Relaxed structures from a DFT study of interstitial Cu at the extrinsic stacking fault on (111) in Ge (Fd-3m)

They can include metastable forms, forms that only their symmetry keeps from distorting, and reference structures, such as a clean host or a free molecule. Many lattices were held, and may come from another functional. Learned potentials proposed many of the starting structures, and made any amorphous part.

A periodic cell with the fault and a point defect at one site (1 Cu and 168 Ge atoms, charge +1), relaxed in r2SCAN:
169
Lattice="12.0491 -6.9566 0 0 13.9131 0 0 0 22.9983" pbc="T T T"
Ge 6.027 -3.478 2.434
Ge 10.04 -3.478 2.433
Ge -0.001 -0.001 2.434
Ge 4.015 -0.005 2.43
Ge 8.032 0.001 2.433
Ge 12.044 0.002 2.43
Ge 2.007 3.478 2.433
Ge 6.025 3.478 2.435
Ge 10.042 3.481 2.434
Ge 4.016 6.958 2.434
Ge 8.033 6.958 2.434
Ge 2.008 10.434 2.433
Ge 6.025 -1.159 3.248
Ge 10.039 -1.159 3.248
Ge -0.001 2.319 3.245
Ge 4.017 2.314 3.241
Ge 8.036 2.32 3.247
Ge 2.004 5.801 3.241
Ge 6.025 5.798 3.247
Ge 0 9.276 3.248
Ge 4.018 9.278 3.246
Ge 2.007 12.752 3.248
Ge 8.034 -4.638 3.251
Ge 10.041 5.799 3.251
Ge 8.033 -4.639 5.708
Ge 12.044 -4.64 5.702
Ge 6.023 -1.162 5.706
Ge 10.031 -1.159 5.705
Ge 4.011 2.297 5.698
Ge 8.038 2.322 5.703
Ge 12.045 2.32 5.706
Ge 1.985 5.805 5.698
Ge 6.029 5.801 5.707
Ge 10.039 5.8 5.708
Ge 4.02 9.28 5.703
Ge 2.003 12.747 5.705
Ge 10.042 -5.796 6.534
Ge 4.015 -2.316 6.529
Ge 8.029 -2.321 6.53
Ge 12.037 -2.322 6.521
Ge 1.999 1.152 6.521
Ge 6.033 1.16 6.519
Ge 10.042 1.158 6.529
Ge 3.999 4.629 6.461
Ge 8.034 4.637 6.53
Ge 12.044 4.637 6.53
Ge 2.012 8.125 6.519
Ge 6.024 8.119 6.53
Ge 4.064 4.667 8.932
Ge 10.055 -5.788 9.014
Ge 4.022 -2.307 9.009
Ge 8.032 -2.321 9.008
Ge 12.032 -2.312 9
Ge 2.003 1.143 9
Ge 6.099 1.147 8.998
Ge 10.053 1.16 9.009
Ge 8.05 4.65 9.009
Ge 12.046 4.64 9.008
Ge 6.043 8.127 9.009
Ge 2.034 8.189 8.998
Ge 8.046 -4.634 9.841
Ge 6.03 -1.162 9.841
Ge 10.028 -1.155 9.834
Ge 4.058 2.244 9.789
Ge 0.016 2.33 9.843
Ge 8.066 2.339 9.849
Ge 12.048 2.326 9.841
Ge 6.047 5.811 9.834
Ge 10.05 5.808 9.841
Ge 1.964 5.872 9.789
Ge 4.049 9.296 9.848
Ge 2.005 12.743 9.834
Cu 3.014 4.056 11.07
Ge 12.027 -4.649 12.301
Ge 6.026 -1.165 12.294
Ge 10.008 -1.177 12.286
Ge 4.062 2.246 12.347
Ge 8.046 2.317 12.301
Ge 12.045 2.325 12.294
Ge 6.008 5.789 12.291
Ge 10.028 5.795 12.294
Ge 1.967 5.875 12.346
Ge 4.02 9.289 12.3
Ge 8.023 9.267 12.294
Ge 1.975 12.737 12.286
Ge 6.028 -3.478 13.126
Ge 10.023 -3.488 13.126
Ge 3.991 -0.071 13.137
Ge 8.021 0.002 13.126
Ge 11.975 0.015 13.137
Ge 6.043 3.474 13.135
Ge 10.042 3.483 13.126
Ge 8.019 6.95 13.12
Ge 12.031 6.949 13.126
Ge 4.021 6.976 13.135
Ge 2.003 10.426 13.126
Ge 1.96 3.452 13.204
Ge 6.03 -3.475 15.605
Ge 10.039 -3.476 15.604
Ge 0.001 -0.001 15.604
Ge 4.013 -0.007 15.616
Ge 8.032 0.003 15.605
Ge 12.04 0.002 15.616
Ge 6.037 3.483 15.614
Ge 10.045 3.483 15.605
Ge 4.026 6.967 15.614
Ge 8.032 6.957 15.601
Ge 2.01 10.435 15.605
Ge 2.026 3.49 15.674
Ge 8.035 -4.638 16.426
Ge 12.044 -4.639 16.428
Ge 6.029 -1.159 16.429
Ge 10.036 -1.16 16.432
Ge 4.039 2.313 16.437
Ge 8.043 2.321 16.43
Ge 2.014 5.822 16.437
Ge 6.03 5.802 16.433
Ge 10.041 5.801 16.426
Ge 0.002 9.281 16.429
Ge 4.022 9.285 16.43
Ge 2.004 12.752 16.432
Ge 8.033 -4.638 18.884
Ge 6.025 -1.158 18.887
Ge 10.038 -1.159 18.888
Ge 0 2.32 18.887
Ge 4.021 2.317 18.894
Ge 8.035 2.32 18.887
Ge 2.008 5.804 18.894
Ge 6.026 5.799 18.889
Ge 10.04 5.799 18.884
Ge 0 9.277 18.887
Ge 4.018 9.278 18.887
Ge 2.006 12.753 18.889
Ge 10.041 -5.796 19.701
Ge 4.017 -2.317 19.701
Ge 8.032 -2.32 19.701
Ge 2.009 1.16 19.7
Ge 6.03 1.159 19.705
Ge 10.042 1.16 19.701
Ge -0.001 4.64 19.7
Ge 4.018 4.639 19.701
Ge 8.034 4.639 19.702
Ge 12.047 4.639 19.701
Ge 2.01 8.123 19.705
Ge 6.026 8.118 19.702
Ge 10.041 -5.797 22.159
Ge 4.017 -2.319 22.159
Ge 8.032 -2.319 22.159
Ge 2.008 1.16 22.159
Ge 6.026 1.16 22.161
Ge 10.04 1.161 22.158
Ge 0 4.638 22.158
Ge 4.016 4.638 22.159
Ge 8.033 4.638 22.159
Ge 2.008 8.118 22.161
Ge 6.025 8.117 22.159
Ge -0.001 11.595 22.158
Ge 6.025 -3.478 22.975
Ge 10.041 -3.477 22.974
Ge 0 0 22.974
Ge 4.017 0 22.972
Ge 8.034 0 22.975
Ge 2.009 3.479 22.974
Ge 6.025 3.479 22.975
Ge 10.042 3.48 22.975
Ge -0.001 6.958 22.972
Ge 4.017 6.958 22.974
Ge 8.033 6.957 22.974
Ge 2.008 10.437 22.975

A periodic cell with the fault and a point defect at one site (1 Cu and 168 Ge atoms, charge +1), relaxed in r2SCAN:
169
Lattice="12.0491 -6.9566 0 0 13.9131 0 0 0 22.9983" pbc="T T T"
Ge 6.025 -3.478 2.434
Ge 10.039 -3.477 2.432
Ge -0.001 0 2.433
Ge 4.017 0.001 2.432
Ge 8.032 0 2.43
Ge 2.009 3.48 2.432
Ge 6.023 3.478 2.434
Ge 10.04 3.477 2.432
Ge -0.001 6.958 2.434
Ge 4.016 6.957 2.43
Ge 8.03 6.957 2.432
Ge 2.008 10.434 2.432
Ge 8.033 -4.637 3.249
Ge 2.01 -1.16 3.243
Ge 6.026 -1.158 3.247
Ge 10.04 -1.158 3.247
Ge 0 2.321 3.244
Ge 4.016 2.319 3.249
Ge 8.032 2.318 3.247
Ge 2.009 5.799 3.247
Ge 6.023 5.798 3.247
Ge 10.039 5.797 3.244
Ge 0 9.277 3.249
Ge 4.017 9.275 3.247
Ge 8.03 -4.636 5.707
Ge 2.008 -1.16 5.701
Ge 6.028 -1.158 5.704
Ge 10.037 -1.157 5.705
Ge -0.001 2.32 5.702
Ge 4.018 2.32 5.707
Ge 8.032 2.314 5.705
Ge 2.011 5.8 5.704
Ge 6.02 5.799 5.705
Ge 10.038 5.796 5.701
Ge -0.001 9.272 5.707
Ge 4.016 9.271 5.704
Ge 10.043 -5.799 6.515
Ge 4.019 -2.32 6.514
Ge 8.034 -2.319 6.53
Ge 2.006 1.158 6.514
Ge 6.024 1.159 6.53
Ge 10.04 1.16 6.53
Ge 0 4.641 6.514
Ge 4.015 4.638 6.53
Ge 8.029 4.636 6.515
Ge 2.009 8.117 6.53
Ge 6.025 8.116 6.53
Ge 0 11.597 6.515
Ge 10.023 -5.787 8.997
Ge 4.066 -2.347 8.991
Ge 8.034 -2.32 9.008
Ge 2.027 1.169 8.996
Ge 6.023 1.158 9.008
Ge 10.04 1.16 9.008
Ge 4.015 4.637 9.008
Ge 7.984 4.609 8.992
Ge 0 4.693 8.992
Ge 2.008 8.117 9.008
Ge 6.025 8.115 9.008
Ge 0 11.572 8.997
Ge 6.036 -1.154 9.845
Ge 10.029 -1.154 9.845
Ge 4.027 2.325 9.848
Ge 8.031 2.304 9.845
Ge 12.048 2.304 9.848
Ge -0.001 2.373 9.819
Ge 2.018 5.803 9.845
Ge 6.011 5.803 9.845
Ge 9.991 5.767 9.818
Ge 4.016 9.262 9.845
Ge 8.02 9.281 9.848
Ge 2.057 12.724 9.819
Cu 0.001 13.91 10.701
Ge 8.025 -4.633 12.297
Ge 2.027 -1.171 12.314
Ge 6.028 -1.16 12.298
Ge 10.041 -1.158 12.298
Ge 0.001 2.338 12.313
Ge 4.025 2.324 12.297
Ge 8.032 2.317 12.298
Ge 2.01 5.799 12.298
Ge 6.023 5.796 12.298
Ge 10.025 5.787 12.313
Ge 0 9.265 12.297
Ge 4.019 9.273 12.298
Ge 6.019 -3.475 13.124
Ge 10.025 -3.475 13.123
Ge 4.028 0.012 13.124
Ge 8.033 -0.001 13.124
Ge 2.024 3.482 13.124
Ge 6.029 3.481 13.124
Ge 10.045 3.461 13.123
Ge 0 6.949 13.125
Ge 4.016 6.956 13.124
Ge 8.021 6.968 13.124
Ge 2.003 10.417 13.124
Ge 0.001 -0.001 13.203
Ge 6.023 -3.478 15.603
Ge 10.034 -3.477 15.603
Ge 4.021 0.003 15.603
Ge 8.032 -0.001 15.602
Ge 2.013 3.48 15.603
Ge 6.025 3.479 15.603
Ge 10.041 3.471 15.603
Ge -0.001 6.954 15.603
Ge 4.015 6.956 15.602
Ge 8.027 6.959 15.603
Ge 2.006 10.428 15.603
Ge 12.048 6.955 15.685
Ge 8.03 -4.637 16.426
Ge 2.026 -1.17 16.433
Ge 6.026 -1.16 16.424
Ge 10.041 -1.158 16.424
Ge 0 2.339 16.433
Ge 4.019 2.32 16.427
Ge 8.031 2.317 16.424
Ge 2.009 5.799 16.424
Ge 6.022 5.797 16.424
Ge 10.023 5.786 16.433
Ge 0 9.272 16.427
Ge 4.018 9.274 16.424
Ge 8.031 -4.638 18.884
Ge 2.01 -1.162 18.891
Ge 6.024 -1.16 18.882
Ge 10.04 -1.16 18.882
Ge -0.001 2.322 18.891
Ge 4.017 2.319 18.884
Ge 8.032 2.318 18.882
Ge 12.048 2.317 18.884
Ge 2.008 5.797 18.882
Ge 6.023 5.797 18.882
Ge 10.036 5.795 18.891
Ge 4.015 9.275 18.882
Ge 10.039 -5.796 19.699
Ge 4.02 -2.321 19.702
Ge 8.032 -2.319 19.698
Ge 2.009 1.16 19.699
Ge 6.025 1.159 19.698
Ge 10.04 1.159 19.698
Ge 0 4.642 19.701
Ge 4.016 4.638 19.698
Ge 8.028 4.635 19.702
Ge 2.008 8.116 19.698
Ge 6.024 8.116 19.698
Ge 0 11.593 19.699
Ge 10.04 -5.797 22.157
Ge 4.017 -2.32 22.159
Ge 8.032 -2.319 22.156
Ge 2.007 1.16 22.157
Ge 6.024 1.16 22.156
Ge 10.04 1.159 22.156
Ge -0.001 4.639 22.159
Ge 4.016 4.638 22.156
Ge 8.031 4.637 22.159
Ge 2.007 8.116 22.156
Ge 6.024 8.116 22.156
Ge -0.001 11.594 22.158
Ge 6.025 -3.479 22.974
Ge 10.04 -3.477 22.972
Ge 0 0.001 22.973
Ge 4.017 0 22.972
Ge 8.032 0 22.971
Ge 2.008 3.479 22.972
Ge 6.023 3.478 22.974
Ge 10.04 3.478 22.972
Ge -0.001 6.958 22.974
Ge 4.016 6.957 22.971
Ge 8.032 6.957 22.972
Ge 2.008 10.434 22.972

A periodic cell with the fault and a point defect at one site (1 Cu and 168 Ge atoms, charge +1), relaxed in r2SCAN:
169
Lattice="12.0491 -6.9566 0 0 13.9131 0 0 0 22.9983" pbc="T T T"
Cu 2.02 -0.01 1.214
Ge 10.033 -3.469 2.443
Ge 8.04 -0.002 2.435
Ge 10.04 3.44 2.426
Ge 2.008 3.461 2.433
Ge 6.033 3.488 2.442
Ge 0.003 6.944 2.436
Ge 4.012 6.944 2.435
Ge 8.026 6.954 2.435
Ge 2.008 10.409 2.443
Ge 6.025 10.395 2.428
Ge 4.104 0.002 2.493
Ge 11.968 6.957 2.491
Ge 12.038 -4.623 3.274
Ge 6.077 -1.219 3.276
Ge 10.044 -1.156 3.266
Ge 4.03 2.335 3.274
Ge 8.026 2.31 3.265
Ge 9.992 5.74 3.274
Ge 2.008 5.784 3.259
Ge 6.022 5.801 3.266
Ge 0 9.257 3.265
Ge 4.016 9.256 3.266
Ge 8.041 9.266 3.266
Ge 2.01 12.698 3.347
Ge 8.031 -4.636 5.723
Ge 12.041 -4.626 5.73
Ge 6.029 -1.161 5.732
Ge 10.041 -1.153 5.723
Ge 4.024 2.33 5.73
Ge 8.033 2.321 5.721
Ge 2.008 5.794 5.718
Ge 6.024 5.804 5.722
Ge 10.036 5.795 5.731
Ge 0.001 9.272 5.721
Ge 4.014 9.272 5.722
Ge 2.008 -1.138 5.793
Ge 10.038 -5.795 6.545
Ge 8.04 -2.319 6.549
Ge 12.048 -2.309 6.548
Ge 6.028 1.162 6.545
Ge 10.04 1.164 6.545
Ge 4.019 4.648 6.548
Ge 8.026 4.638 6.547
Ge 2.008 8.113 6.542
Ge 6.025 8.12 6.546
Ge 4.025 -2.325 6.551
Ge 2.008 1.193 6.557
Ge 12.041 4.632 6.551
Ge 10.041 -5.798 9.025
Ge 4.018 -2.321 9.031
Ge 8.035 -2.32 9.027
Ge 2.009 1.166 9.034
Ge 6.025 1.158 9.024
Ge 10.041 1.16 9.024
Ge 0 4.641 9.026
Ge 4.018 4.641 9.026
Ge 8.031 4.637 9.026
Ge 2.009 8.115 9.022
Ge 6.026 8.117 9.024
Ge -0.001 11.592 9.03
Ge 8.033 -4.639 9.844
Ge 12.046 -4.635 9.845
Ge 2.008 -1.159 9.842
Ge 6.026 -1.16 9.844
Ge 10.041 -1.158 9.844
Ge 4.019 2.322 9.845
Ge 8.032 2.318 9.843
Ge 2.008 5.797 9.844
Ge 6.025 5.799 9.843
Ge 10.039 5.796 9.844
Ge 0 9.272 9.843
Ge 4.016 9.272 9.843
Ge 8.034 -4.638 12.296
Ge 2.009 -1.16 12.296
Ge 6.026 -1.159 12.296
Ge 10.042 -1.159 12.296
Ge 0 2.32 12.298
Ge 4.019 2.32 12.297
Ge 8.034 2.318 12.295
Ge 2.01 5.798 12.296
Ge 6.027 5.798 12.295
Ge 10.042 5.797 12.296
Ge 0.001 9.274 12.295
Ge 4.018 9.274 12.295
Ge 6.025 -3.478 13.113
Ge 10.04 -3.478 13.113
Ge 0 0 13.113
Ge 4.017 0 13.113
Ge 8.033 0 13.114
Ge 2.009 3.479 13.113
Ge 6.026 3.479 13.112
Ge 10.041 3.478 13.113
Ge 0 6.955 13.114
Ge 4.017 6.955 13.114
Ge 8.033 6.956 13.114
Ge 2.008 10.432 13.11
Ge 6.024 -3.479 15.592
Ge 10.039 -3.478 15.591
Ge 4.017 -0.001 15.592
Ge 8.033 0 15.593
Ge 2.008 3.481 15.592
Ge 6.027 3.479 15.59
Ge 10.042 3.478 15.591
Ge -0.001 6.955 15.592
Ge 4.017 6.955 15.592
Ge 8.032 6.957 15.593
Ge 2.008 10.428 15.587
Ge -0.001 13.912 15.592
Ge 8.032 -4.637 16.41
Ge 6.026 -1.159 16.412
Ge 10.041 -1.161 16.412
Ge 0 2.32 16.406
Ge 4.018 2.32 16.406
Ge 8.035 2.319 16.409
Ge 2.009 5.799 16.413
Ge 6.025 5.796 16.411
Ge 10.041 5.798 16.411
Ge 0 9.273 16.409
Ge 4.017 9.274 16.409
Ge 2.009 12.747 16.402
Ge 12.041 -4.632 18.864
Ge 6.028 -1.161 18.869
Ge 10.04 -1.163 18.868
Ge 4.023 2.325 18.863
Ge 8.038 2.32 18.866
Ge 12.047 2.31 18.866
Ge 2.007 5.8 18.871
Ge 6.024 5.794 18.868
Ge 10.037 5.796 18.869
Ge 4.017 9.267 18.865
Ge 8.026 9.276 18.867
Ge 2.008 12.722 18.857
Ge 2.008 1.138 19.622
Ge 10.037 -5.795 19.679
Ge 8.034 -2.32 19.688
Ge 6.029 1.162 19.678
Ge 10.041 1.154 19.687
Ge 0.002 4.641 19.688
Ge 4.014 4.641 19.688
Ge 8.031 4.637 19.687
Ge 12.041 4.628 19.68
Ge 2.008 8.119 19.692
Ge 6.024 8.111 19.687
Ge 4.024 11.584 19.68
Ge 9.993 -5.74 22.138
Ge 8.026 -2.31 22.146
Ge 2.009 1.21 22.071
Ge 6.076 1.218 22.136
Ge 10.044 1.157 22.144
Ge 8.038 4.649 22.145
Ge 12.037 4.623 22.137
Ge 0 4.657 22.146
Ge 4.015 4.657 22.145
Ge 6.021 8.113 22.144
Ge 4.029 11.579 22.137
Ge 2.007 8.129 22.151
Ge 4.104 -0.002 22.922
Ge 11.969 6.955 22.925
Ge 10.041 -3.44 22.985
Ge 8.041 0.003 22.976
Ge 2.008 3.503 22.969
Ge 6.025 3.517 22.984
Ge 10.032 3.471 22.968
Ge 0.003 6.969 22.976
Ge 4.012 6.969 22.976
Ge 8.026 6.96 22.976
Ge 6.033 10.426 22.97
Ge 2.008 10.452 22.979

A periodic cell with the fault and a point defect at one site (1 Cu and 168 Ge atoms, charge +1), relaxed in r2SCAN:
169
Lattice="12.0491 -6.9566 0 0 13.9131 0 0 0 22.9983" pbc="T T T"
Cu 4.018 2.389 0.822
Ge 10.039 -3.48 2.441
Ge 8.042 -0.009 2.441
Ge 10.043 3.476 2.441
Ge 12.04 6.948 2.441
Ge -0.001 6.956 2.442
Ge 4.017 6.965 2.442
Ge 8.034 6.956 2.442
Ge 2.008 10.431 2.441
Ge 6.026 10.43 2.441
Ge 4.017 -0.022 2.458
Ge 1.989 3.485 2.453
Ge 6.044 3.485 2.452
Ge 12.037 -4.653 3.263
Ge 8.034 -4.639 3.264
Ge 6.042 -1.166 3.264
Ge 10.048 -1.165 3.265
Ge 4.017 2.312 3.334
Ge 8.046 2.303 3.263
Ge 2.014 5.81 3.262
Ge 6.02 5.811 3.263
Ge 10.036 5.791 3.265
Ge 0.001 9.274 3.264
Ge 4.017 9.281 3.265
Ge 1.993 12.747 3.264
Ge 8.033 -4.639 5.721
Ge 12.045 -4.637 5.721
Ge 6.025 -1.166 5.722
Ge 10.04 -1.16 5.722
Ge 8.037 2.32 5.721
Ge 2.003 5.798 5.721
Ge 6.029 5.798 5.721
Ge 10.041 5.796 5.722
Ge 0 9.274 5.721
Ge 4.016 9.273 5.722
Ge 2.008 12.747 5.722
Ge 4.016 2.32 5.791
Ge 8.035 -2.321 6.544
Ge 10.044 1.158 6.543
Ge -0.001 4.638 6.543
Ge 8.035 4.638 6.544
Ge 2.008 8.117 6.543
Ge 6.026 8.117 6.543
Ge 10.039 8.115 6.543
Ge -0.001 11.592 6.544
Ge 4.017 11.591 6.544
Ge 1.993 1.15 6.55
Ge 6.04 1.15 6.55
Ge 4.017 4.657 6.551
Ge 10.041 -5.798 9.022
Ge 4.017 -2.32 9.023
Ge 8.034 -2.32 9.023
Ge 2.006 1.157 9.029
Ge 6.027 1.157 9.029
Ge 10.042 1.158 9.022
Ge 0.001 4.637 9.022
Ge 4.017 4.64 9.03
Ge 8.033 4.637 9.023
Ge 2.009 8.116 9.022
Ge 6.025 8.116 9.022
Ge 0 11.593 9.023
Ge 12.046 -4.638 9.843
Ge 6.025 -1.163 9.843
Ge 10.041 -1.161 9.841
Ge 4.016 2.318 9.841
Ge 8.035 2.318 9.843
Ge 2.006 5.798 9.843
Ge 6.026 5.798 9.843
Ge 10.04 5.796 9.841
Ge 0 9.274 9.841
Ge 4.016 9.274 9.841
Ge 8.032 9.274 9.841
Ge 2.007 12.75 9.843
Ge 8.034 -4.638 12.294
Ge 2.01 -1.16 12.295
Ge 6.027 -1.16 12.296
Ge 10.043 -1.159 12.294
Ge 0.001 2.32 12.295
Ge 4.018 2.319 12.295
Ge 8.035 2.319 12.296
Ge 2.009 5.798 12.296
Ge 6.027 5.798 12.296
Ge 10.042 5.797 12.295
Ge 0.002 9.276 12.294
Ge 4.018 9.276 12.294
Ge 6.026 -3.48 13.113
Ge 10.041 -3.478 13.113
Ge 0.001 0 13.111
Ge 4.017 -0.001 13.112
Ge 8.034 0 13.112
Ge 2.008 3.479 13.112
Ge 6.026 3.478 13.112
Ge 10.043 3.478 13.113
Ge 0 6.957 13.113
Ge 4.017 6.957 13.112
Ge 8.034 6.957 13.114
Ge 2.009 10.434 13.113
Ge 6.026 -3.479 15.593
Ge 10.041 -3.478 15.592
Ge 0.001 0 15.59
Ge 4.017 -0.002 15.59
Ge 8.033 0 15.59
Ge 2.008 3.479 15.591
Ge 6.027 3.479 15.591
Ge 10.043 3.478 15.592
Ge 0.001 6.957 15.593
Ge 4.017 6.957 15.591
Ge 8.034 6.957 15.593
Ge 2.009 10.434 15.592
Ge 8.035 -4.637 16.413
Ge 2.009 -1.159 16.41
Ge 6.027 -1.159 16.41
Ge 10.042 -1.159 16.409
Ge 0.001 2.319 16.41
Ge 4.018 2.319 16.404
Ge 8.035 2.319 16.41
Ge 2.01 5.798 16.41
Ge 6.026 5.798 16.411
Ge 10.044 5.798 16.409
Ge 0.002 9.276 16.413
Ge 4.018 9.276 16.411
Ge 8.034 -4.638 18.871
Ge 12.047 -4.64 18.868
Ge 6.029 -1.161 18.868
Ge 10.037 -1.157 18.866
Ge 4.017 2.317 18.86
Ge 8.037 2.317 18.868
Ge 2.01 5.801 18.868
Ge 6.025 5.802 18.868
Ge 10.047 5.8 18.866
Ge 0.001 9.275 18.87
Ge 4.017 9.273 18.869
Ge 2.006 12.752 18.868
Ge 10.041 -5.797 19.689
Ge 4.018 -2.317 19.677
Ge 8.035 -2.32 19.689
Ge 2.012 1.161 19.674
Ge 6.024 1.161 19.674
Ge 10.044 1.159 19.689
Ge 0 4.639 19.672
Ge 4.018 4.632 19.674
Ge 8.036 4.639 19.672
Ge 2.01 8.118 19.689
Ge 6.026 8.118 19.689
Ge 0.001 11.593 19.689
Ge 10.045 -5.794 22.146
Ge 8.03 -2.319 22.147
Ge 11.993 -2.282 22.127
Ge 1.988 1.152 22.136
Ge 6.047 1.152 22.135
Ge 10.039 1.162 22.146
Ge 4.017 4.657 22.135
Ge 8.09 4.675 22.128
Ge 2.011 8.116 22.147
Ge 6.024 8.116 22.147
Ge 0.004 11.594 22.147
Ge 4.017 11.551 22.135
Ge 1.947 3.51 22.948
Ge 6.088 3.509 22.948
Ge 6.033 -3.482 22.982
Ge 10.029 -3.483 22.981
Ge 4.018 -0.039 22.962
Ge 8.046 -0.007 22.985
Ge 10.055 3.473 22.982
Ge 12.039 6.949 22.985
Ge 0.001 6.976 22.982
Ge 4.018 6.968 22.986
Ge 8.035 6.976 22.982
Ge 2.001 10.431 22.981

A periodic cell with the fault and a point defect at one site (1 Cu and 168 Ge atoms, charge +1), relaxed in r2SCAN:
169
Lattice="12.0491 -6.9566 0 0 13.9131 0 0 0 22.9983" pbc="T T T"
Ge 6.024 -3.479 2.436
Ge 10.039 -3.478 2.432
Ge 4.017 0 2.432
Ge 8.031 -0.001 2.431
Ge 2.009 3.478 2.432
Ge 6.024 3.478 2.434
Ge 10.04 3.475 2.432
Ge -0.001 6.956 2.434
Ge 4.015 6.957 2.431
Ge 8.03 6.956 2.432
Ge 12.048 6.956 2.433
Ge 2.007 10.433 2.432
Ge 8.033 -4.639 3.25
Ge 2.009 -1.16 3.243
Ge 6.025 -1.16 3.248
Ge 10.039 -1.159 3.247
Ge 0 2.32 3.243
Ge 4.016 2.318 3.248
Ge 8.032 2.317 3.247
Ge 2.009 5.797 3.247
Ge 6.022 5.797 3.247
Ge 10.039 5.795 3.244
Ge 0 9.275 3.249
Ge 4.016 9.275 3.249
Ge 2.008 -1.16 5.7
Ge 6.026 -1.159 5.706
Ge 10.035 -1.157 5.705
Ge 0 2.32 5.701
Ge 4.019 2.319 5.707
Ge 8.031 2.314 5.705
Ge 2.011 5.799 5.705
Ge 6.019 5.799 5.704
Ge 10.039 5.795 5.701
Ge -0.001 9.272 5.707
Ge 4.015 9.272 5.707
Ge 8.03 9.276 5.708
Ge 10.045 -5.799 6.515
Ge 4.016 -2.319 6.518
Ge 8.032 -2.319 6.531
Ge 12.048 -2.315 6.513
Ge 2.006 1.158 6.514
Ge 6.024 1.159 6.53
Ge 10.04 1.161 6.53
Ge 4.015 4.637 6.53
Ge 8.029 4.637 6.514
Ge 2.008 8.116 6.531
Ge 6.024 8.116 6.531
Ge 0 11.596 6.515
Ge 10.024 -5.785 8.996
Ge 4.052 -2.34 8.996
Ge 8.03 -2.32 9.009
Ge 12.045 -2.252 8.99
Ge 2.025 1.175 8.996
Ge 6.024 1.157 9.009
Ge 10.039 1.163 9.009
Ge 4.013 4.637 9.008
Ge 7.977 4.611 8.991
Ge 12.045 4.616 8.997
Ge 2.008 8.118 9.009
Ge 6.023 8.118 9.009
Ge 2.04 -1.178 9.826
Ge 6.03 -1.154 9.845
Ge 10.023 -1.15 9.846
Ge 4.028 2.325 9.847
Ge 8.029 2.307 9.845
Ge 12.048 2.305 9.848
Ge 0.003 2.387 9.814
Ge 2.018 5.805 9.846
Ge 6.007 5.806 9.846
Ge 9.986 5.763 9.814
Ge 4.014 9.267 9.846
Ge 8.02 9.281 9.849
Cu 11.998 -6.92 10.707
Ge 8.026 -4.633 12.298
Ge 2.026 -1.169 12.316
Ge 6.029 -1.16 12.298
Ge 10.042 -1.157 12.299
Ge 0.003 2.341 12.313
Ge 4.027 2.323 12.297
Ge 8.033 2.317 12.298
Ge 2.01 5.8 12.299
Ge 6.024 5.797 12.299
Ge 10.027 5.787 12.312
Ge 0.003 9.266 12.297
Ge 4.019 9.273 12.298
Ge 6.02 -3.476 13.125
Ge 10.026 -3.475 13.123
Ge 4.03 0.011 13.124
Ge 8.033 -0.001 13.124
Ge 2.027 3.482 13.124
Ge 6.031 3.48 13.125
Ge 10.047 3.461 13.123
Ge 0.001 6.951 13.125
Ge 4.017 6.956 13.125
Ge 8.023 6.967 13.123
Ge 2.006 10.419 13.125
Ge 0.006 -0.001 13.206
Ge 6.023 -3.479 15.604
Ge 10.035 -3.477 15.603
Ge 4.021 0.003 15.604
Ge 8.032 -0.001 15.603
Ge 2.014 3.48 15.603
Ge 6.026 3.478 15.604
Ge 10.042 3.471 15.603
Ge -0.001 6.954 15.604
Ge 4.016 6.956 15.604
Ge 8.028 6.959 15.603
Ge 2.007 10.428 15.604
Ge 12.047 -6.956 15.687
Ge 8.031 -4.637 16.427
Ge 2.026 -1.17 16.433
Ge 6.027 -1.161 16.425
Ge 10.04 -1.158 16.425
Ge 0 2.34 16.434
Ge 4.02 2.32 16.427
Ge 8.032 2.317 16.425
Ge 2.009 5.798 16.425
Ge 6.023 5.796 16.425
Ge 10.023 5.786 16.433
Ge 0 9.272 16.428
Ge 4.018 9.274 16.426
Ge 6.024 -1.161 18.883
Ge 10.039 -1.162 18.883
Ge -0.001 2.321 18.892
Ge 4.017 2.318 18.884
Ge 8.032 2.317 18.883
Ge 12.048 2.315 18.885
Ge 2.007 5.796 18.883
Ge 6.023 5.796 18.883
Ge 10.036 5.793 18.891
Ge 4.015 9.274 18.883
Ge 8.031 9.274 18.884
Ge 2.01 12.75 18.891
Ge 4.02 -2.322 19.702
Ge 8.032 -2.32 19.699
Ge 2.01 1.159 19.699
Ge 6.025 1.158 19.698
Ge 10.04 1.157 19.699
Ge -0.001 4.64 19.702
Ge 4.016 4.637 19.698
Ge 8.028 4.634 19.702
Ge 2.008 8.114 19.699
Ge 6.024 8.115 19.699
Ge 10.039 8.115 19.699
Ge -0.001 11.591 19.699
Ge 8.031 -2.321 22.157
Ge 2.008 1.158 22.157
Ge 6.024 1.158 22.156
Ge 10.04 1.157 22.157
Ge -0.001 4.637 22.16
Ge 4.016 4.637 22.156
Ge 8.031 4.636 22.159
Ge 2.007 8.114 22.157
Ge 6.023 8.115 22.157
Ge 10.04 8.114 22.157
Ge -0.001 11.592 22.158
Ge 4.017 11.592 22.16
Ge 10.04 -3.479 22.973
Ge 0 -0.001 22.972
Ge 4.017 -0.001 22.972
Ge 8.032 -0.002 22.972
Ge 2.009 3.477 22.972
Ge 6.023 3.477 22.974
Ge 10.04 3.476 22.972
Ge -0.001 6.956 22.974
Ge 4.016 6.956 22.972
Ge 8.031 6.955 22.973
Ge 2.008 10.433 22.972
Ge 6.025 10.433 22.976
